Relaxed structures from a DFT study of SiF4 adsorbed on Mo(321)

They can include metastable forms and reference structures, such as a clean host or a free molecule. Learned potentials proposed many of the starting structures, and made any amorphous part.

A slab (F4Mo66Si), relaxed in rev-vdW-DF2 with the first 30 atoms held:
71
Lattice="9.9571 0 0 -1.9914 11.1768 0 0 0 27.5" pbc="T T F"
Mo 0 0 6
Mo 7.966 1.863 6
Mo 5.974 3.726 6
Mo 3.983 5.588 6
Mo 1.991 7.451 6
Mo 0 9.314 6
Mo 2.987 0.532 6.841
Mo 0.996 2.395 6.841
Mo 8.961 4.258 6.841
Mo 6.97 6.121 6.841
Mo 4.978 7.983 6.841
Mo 2.987 9.846 6.841
Mo 5.974 1.065 7.683
Mo 3.983 2.927 7.683
Mo 1.991 4.79 7.683
Mo 0 6.653 7.683
Mo 7.966 8.516 7.683
Mo 5.974 10.379 7.683
Mo 8.961 1.597 8.525
Mo 6.97 3.46 8.525
Mo 4.978 5.322 8.525
Mo 2.987 7.185 8.525
Mo 0.996 9.048 8.525
Mo -0.996 10.911 8.525
Mo 3.983 0.266 9.366
Mo 1.991 2.129 9.366
Mo 0 3.992 9.366
Mo 7.966 5.854 9.366
Mo 5.974 7.717 9.366
Mo 3.983 9.58 9.366
Mo 6.992 0.789 10.216
Mo 5.001 2.652 10.216
Mo 3.009 4.514 10.217
Mo 1.017 6.376 10.218
Mo -0.974 8.238 10.218
Mo 6.993 10.102 10.217
Mo 0.039 1.304 11.069
Mo 8.006 3.167 11.071
Mo 6.015 5.03 11.071
Mo 4.022 6.891 11.07
Mo 2.03 8.752 11.07
Mo 0.039 10.616 11.07
Mo 3.026 1.84 11.904
Mo 1.034 3.702 11.906
Mo -0.956 5.565 11.909
Mo 7.007 7.429 11.903
Mo 5.015 9.293 11.906
Mo 3.025 11.155 11.906
Mo 7.993 0.517 12.772
Mo 6.005 2.38 12.773
Mo 4.014 4.24 12.774
Mo 2.017 6.099 12.777
Mo 0.023 7.965 12.777
Mo 7.991 9.832 12.771
Mo 0.966 1.081 13.483
Mo 8.937 2.952 13.487
Mo 6.945 4.817 13.486
Mo 4.946 6.673 13.482
Mo 2.954 8.534 13.481
Mo 0.965 10.397 13.482
Mo 3.966 1.569 14.221
Mo 1.982 3.421 14.223
Mo 0.011 5.277 14.235
Mo 7.945 7.16 14.218
Mo 5.94 9.03 14.215
Mo 3.962 10.888 14.222
F 0.606 6.261 16.822
F -1.237 8.064 16.857
F 1.263 8.774 16.918
Si 0.216 7.697 17.37
F 0.182 7.628 18.94

A slab (F4Mo66Si), relaxed in rev-vdW-DF2 with the first 30 atoms held:
71
Lattice="9.9571 0 0 -1.9914 11.1768 0 0 0 27.5" pbc="T T F"
Mo 0 0 6
Mo 7.966 1.863 6
Mo 5.974 3.726 6
Mo 3.983 5.588 6
Mo 1.991 7.451 6
Mo 0 9.314 6
Mo 2.987 0.532 6.841
Mo 0.996 2.395 6.841
Mo 8.961 4.258 6.841
Mo 6.97 6.121 6.841
Mo 4.978 7.983 6.841
Mo 2.987 9.846 6.841
Mo 5.974 1.065 7.683
Mo 3.983 2.927 7.683
Mo 1.991 4.79 7.683
Mo 0 6.653 7.683
Mo 7.966 8.516 7.683
Mo 5.974 10.379 7.683
Mo 8.961 1.597 8.525
Mo 6.97 3.46 8.525
Mo 4.978 5.322 8.525
Mo 2.987 7.185 8.525
Mo 0.996 9.048 8.525
Mo -0.996 10.911 8.525
Mo 3.983 0.266 9.366
Mo 1.991 2.129 9.366
Mo 0 3.992 9.366
Mo 7.966 5.854 9.366
Mo 5.974 7.717 9.366
Mo 3.983 9.58 9.366
Mo 6.992 0.788 10.217
Mo 5 2.65 10.218
Mo 3.009 4.513 10.217
Mo 1.018 6.377 10.216
Mo -0.973 8.241 10.216
Mo 6.993 10.103 10.216
Mo 0.041 1.304 11.071
Mo 8.005 3.165 11.07
Mo 6.013 5.026 11.071
Mo 4.022 6.89 11.07
Mo 2.031 8.755 11.069
Mo 0.041 10.618 11.071
Mo 3.027 1.839 11.909
Mo 1.032 3.703 11.903
Mo -0.959 5.567 11.906
Mo 7.008 7.43 11.906
Mo 5.018 9.291 11.904
Mo 3.026 11.153 11.906
Mo 7.996 0.514 12.774
Mo 6 2.373 12.777
Mo 4.006 4.24 12.777
Mo 2.017 6.106 12.771
Mo 0.028 7.968 12.772
Mo 7.997 9.831 12.773
Mo 0.971 1.091 13.486
Mo 8.929 2.947 13.482
Mo 6.937 4.808 13.481
Mo 4.948 6.672 13.482
Mo 2.958 8.532 13.483
Mo 0.971 10.404 13.488
Mo 3.995 1.55 14.235
Mo 1.969 3.435 14.217
Mo -0.034 5.304 14.216
Mo 7.945 7.162 14.222
Mo 5.957 9.02 14.221
Mo 3.973 10.872 14.223
F 4.586 2.519 16.812
F 2.765 4.343 16.864
F 5.273 5.022 16.939
Si 4.211 3.953 17.378
F 4.173 3.865 18.947

A slab (F4Mo66Si), relaxed in rev-vdW-DF2 with the first 30 atoms held:
71
Lattice="9.9571 0 0 -1.9914 11.1768 0 0 0 27.5" pbc="T T F"
Mo 0 0 6
Mo 7.966 1.863 6
Mo 5.974 3.726 6
Mo 3.983 5.588 6
Mo 1.991 7.451 6
Mo 0 9.314 6
Mo 2.987 0.532 6.841
Mo 0.996 2.395 6.841
Mo 8.961 4.258 6.841
Mo 6.97 6.121 6.841
Mo 4.978 7.983 6.841
Mo 2.987 9.846 6.841
Mo 5.974 1.065 7.683
Mo 3.983 2.927 7.683
Mo 1.991 4.79 7.683
Mo 0 6.653 7.683
Mo 7.966 8.516 7.683
Mo 5.974 10.379 7.683
Mo 8.961 1.597 8.525
Mo 6.97 3.46 8.525
Mo 4.978 5.322 8.525
Mo 2.987 7.185 8.525
Mo 0.996 9.048 8.525
Mo -0.996 10.911 8.525
Mo 3.983 0.266 9.366
Mo 1.991 2.129 9.366
Mo 0 3.992 9.366
Mo 7.966 5.854 9.366
Mo 5.974 7.717 9.366
Mo 3.983 9.58 9.366
Mo 6.991 0.787 10.218
Mo 5.002 2.651 10.218
Mo 3.009 4.514 10.216
Mo 1.018 6.378 10.217
Mo -0.973 8.239 10.216
Mo 6.991 10.102 10.217
Mo 0.038 1.302 11.07
Mo 8.005 3.163 11.072
Mo 6.014 5.029 11.07
Mo 4.023 6.892 11.07
Mo 2.032 8.756 11.071
Mo 0.04 10.617 11.069
Mo 3.023 1.841 11.904
Mo 1.034 3.704 11.907
Mo -0.958 5.566 11.905
Mo 7.009 7.427 11.904
Mo 5.016 9.292 11.908
Mo 3.026 11.153 11.905
Mo 7.988 0.513 12.781
Mo 5.998 2.379 12.771
Mo 4.01 4.243 12.773
Mo 2.02 6.106 12.772
Mo 0.03 7.968 12.774
Mo 7.994 9.827 12.772
Mo 0.964 1.083 13.479
Mo 8.931 2.945 13.485
Mo 6.939 4.81 13.482
Mo 4.95 6.672 13.484
Mo 2.962 8.545 13.488
Mo 0.967 10.398 13.482
Mo 3.946 1.581 14.209
Mo 1.972 3.437 14.223
Mo -0.017 5.299 14.22
Mo 7.949 7.156 14.223
Mo 5.97 9.01 14.223
Mo 3.984 10.873 14.236
F 6.534 0.59 16.743
F 8.561 2.209 16.791
F 6.93 10.821 17.006
Si 7.982 0.859 17.348
F 7.829 0.969 18.909

A slab (F4Mo66Si), relaxed in rev-vdW-DF2 with the first 30 atoms held:
71
Lattice="9.9571 0 0 -1.9914 11.1768 0 0 0 27.5" pbc="T T F"
Mo 0 0 6
Mo 7.966 1.863 6
Mo 5.974 3.726 6
Mo 3.983 5.588 6
Mo 1.991 7.451 6
Mo 0 9.314 6
Mo 2.987 0.532 6.841
Mo 0.996 2.395 6.841
Mo 8.961 4.258 6.841
Mo 6.97 6.121 6.841
Mo 4.978 7.983 6.841
Mo 2.987 9.846 6.841
Mo 5.974 1.065 7.683
Mo 3.983 2.927 7.683
Mo 1.991 4.79 7.683
Mo 0 6.653 7.683
Mo 7.966 8.516 7.683
Mo 5.974 10.379 7.683
Mo 8.961 1.597 8.525
Mo 6.97 3.46 8.525
Mo 4.978 5.322 8.525
Mo 2.987 7.185 8.525
Mo 0.996 9.048 8.525
Mo -0.996 10.911 8.525
Mo 3.983 0.266 9.366
Mo 1.991 2.129 9.366
Mo 0 3.992 9.366
Mo 7.966 5.854 9.366
Mo 5.974 7.717 9.366
Mo 3.983 9.58 9.366
Mo 6.991 0.787 10.217
Mo 5.002 2.651 10.218
Mo 3.009 4.514 10.216
Mo 1.018 6.378 10.217
Mo -0.973 8.239 10.216
Mo 6.991 10.102 10.217
Mo 0.038 1.302 11.07
Mo 8.005 3.163 11.072
Mo 6.014 5.029 11.07
Mo 4.023 6.892 11.07
Mo 2.032 8.756 11.071
Mo 0.04 10.617 11.069
Mo 3.023 1.841 11.904
Mo 1.034 3.704 11.907
Mo -0.958 5.566 11.905
Mo 7.01 7.427 11.904
Mo 5.016 9.292 11.908
Mo 3.026 11.153 11.905
Mo 7.988 0.512 12.781
Mo 5.998 2.379 12.771
Mo 4.01 4.243 12.773
Mo 2.02 6.105 12.772
Mo 0.03 7.968 12.774
Mo 7.994 9.827 12.772
Mo 0.964 1.083 13.48
Mo 8.931 2.945 13.485
Mo 6.939 4.81 13.482
Mo 4.95 6.672 13.484
Mo 2.962 8.545 13.488
Mo 0.967 10.398 13.482
Mo 3.946 1.581 14.209
Mo 1.972 3.437 14.223
Mo -0.017 5.299 14.22
Mo 7.949 7.156 14.223
Mo 5.969 9.009 14.222
Mo 3.985 10.872 14.236
F 6.528 0.576 16.743
F 8.51 2.249 16.792
F 6.948 10.871 17.018
Si 7.966 0.885 17.352
F 7.804 0.996 18.913

A slab (F4Mo66Si), relaxed in rev-vdW-DF2 with the first 30 atoms held:
71
Lattice="9.9571 0 0 -1.9914 11.1768 0 0 0 27.5" pbc="T T F"
Mo 0 0 6
Mo 7.966 1.863 6
Mo 5.974 3.726 6
Mo 3.983 5.588 6
Mo 1.991 7.451 6
Mo 0 9.314 6
Mo 2.987 0.532 6.841
Mo 0.996 2.395 6.841
Mo 8.961 4.258 6.841
Mo 6.97 6.121 6.841
Mo 4.978 7.983 6.841
Mo 2.987 9.846 6.841
Mo 5.974 1.065 7.683
Mo 3.983 2.927 7.683
Mo 1.991 4.79 7.683
Mo 0 6.653 7.683
Mo 7.966 8.516 7.683
Mo 5.974 10.379 7.683
Mo 8.961 1.597 8.525
Mo 6.97 3.46 8.525
Mo 4.978 5.322 8.525
Mo 2.987 7.185 8.525
Mo 0.996 9.048 8.525
Mo -0.996 10.911 8.525
Mo 3.983 0.266 9.366
Mo 1.991 2.129 9.366
Mo 0 3.992 9.366
Mo 7.966 5.854 9.366
Mo 5.974 7.717 9.366
Mo 3.983 9.58 9.366
Mo 6.992 0.789 10.216
Mo 5.001 2.652 10.217
Mo 3.01 4.514 10.216
Mo 1.017 6.377 10.217
Mo -0.974 8.238 10.217
Mo 6.993 10.102 10.218
Mo 0.04 1.303 11.07
Mo 8.005 3.167 11.07
Mo 6.015 5.03 11.071
Mo 4.023 6.891 11.069
Mo 2.03 8.753 11.07
Mo 0.04 10.615 11.072
Mo 3.025 1.84 11.905
Mo 1.035 3.702 11.904
Mo -0.958 5.566 11.908
Mo 7.009 7.428 11.905
Mo 5.015 9.292 11.904
Mo 3.025 11.155 11.907
Mo 7.993 0.517 12.773
Mo 6.002 2.38 12.772
Mo 4.013 4.242 12.774
Mo 2.02 6.101 12.772
Mo 0.023 7.964 12.781
Mo 7.99 9.83 12.771
Mo 0.965 1.085 13.482
Mo 8.933 2.946 13.484
Mo 6.944 4.819 13.488
Mo 4.95 6.672 13.482
Mo 2.955 8.534 13.48
Mo 0.966 10.396 13.486
Mo 3.966 1.574 14.219
Mo 1.975 3.43 14.223
Mo -0.005 5.284 14.222
Mo 7.969 7.146 14.237
Mo 5.937 9.032 14.209
Mo 3.963 10.888 14.223
F 8.523 8.037 16.74
F 0.517 9.747 16.768
F 0.993 7.205 17.03
Si -0.003 8.381 17.346
F -0.17 8.512 18.905
